Orthorhombic BeMgCd2Te2Se2 from first principles

This crystal was derived from BeCd3Te4 (P-43m; itself a constructed crystal) by replacing 33.3% of the Cd by Mg in an ordered pattern, then replacing 50% of the Te by Se in an ordered pattern.

Our DFT code relaxed the cell in r2SCAN, with our DFT code's soft PAW datasets, plane waves to 500 eV, Gaussian smearing of 0.02 eV. That geometry also served for the hybrid HSE06 (VASP). A copy was also relaxed with PBEsol (our DFT code).

Computing times, on virtual CPUs of a shared Intel Xeon server
Method | k-points | One run
r2SCAN (our DFT code) | 5×4×4 | 1.9 min on 1 CPU
PBEsol (our DFT code) | 5×4×4 | 78 s on 1 CPU
r2SCAN+D3(BJ) (VASP) | 5×4×4 | not given
r2SCAN-L (VASP) | 5×4×4 | not given
HSE06 (VASP) | 3×3×3 | not given
DD-RSH-CAM (VASP) | 3×3×3 | not given
One run is the wall time to compute the 8-atom cell from scratch, at fixed geometry with those k-points, plus any analysis of its bands, orbitals and charges, which differs between methods. One run of DD-RSH-CAM (VASP) leaves out the run for its permittivity.

Spin-orbit coupling is left out of the properties listed below, though the crystal holds Te.

The crystal is orthorhombic (Cmm2). Its primitive cell in extended XYZ format, in Å:
8
Lattice="0 0 6.0317 -6.0935 0.0486 0 0.0486 -6.0935 0" pbc="T T T"
Be 0 0 0.117
Mg -3.022 -3.022 0.13
Cd 0.024 -3.047 2.892
Cd -3.047 0.024 2.892
Se -1.379 -1.379 1.336
Se -4.666 -4.666 1.336
Te -4.67 -1.375 4.696
Te -1.375 -4.67 4.696

Mg has 2 Se at 2.62 and 2 Te at 2.75 Å; Be has 2 Se at 2.30 and 2 Te at 2.48 Å; Cd has 2 Se at 2.68 and 2 Te at 2.80 Å.

At 0 K, r2SCAN finds no imaginary vibration at the zone centre. Its r2SCAN energy of mixing from BeMgCd2Te4 and BeMgCd2Se4 in the P-42m structure is +21 meV/atom.

Property | r2SCAN | HSE06 | PBEsol
Band gap (eV) | 1.60 | 1.96 | 1.13
Formation energy (eV/atom) | −0.764 | n/a | −0.585
Volume per atom (Å³) | 27.99 | n/a | 27.33
Mean static permittivity | 9.4 | n/a | n/a
Bulk modulus (GPa) | n/a | n/a | 49
Harmonic-mean electron mass (m_e) | 0.167 | n/a | 0.133

In r2SCAN the gap is direct; the valence edge is mainly Te p.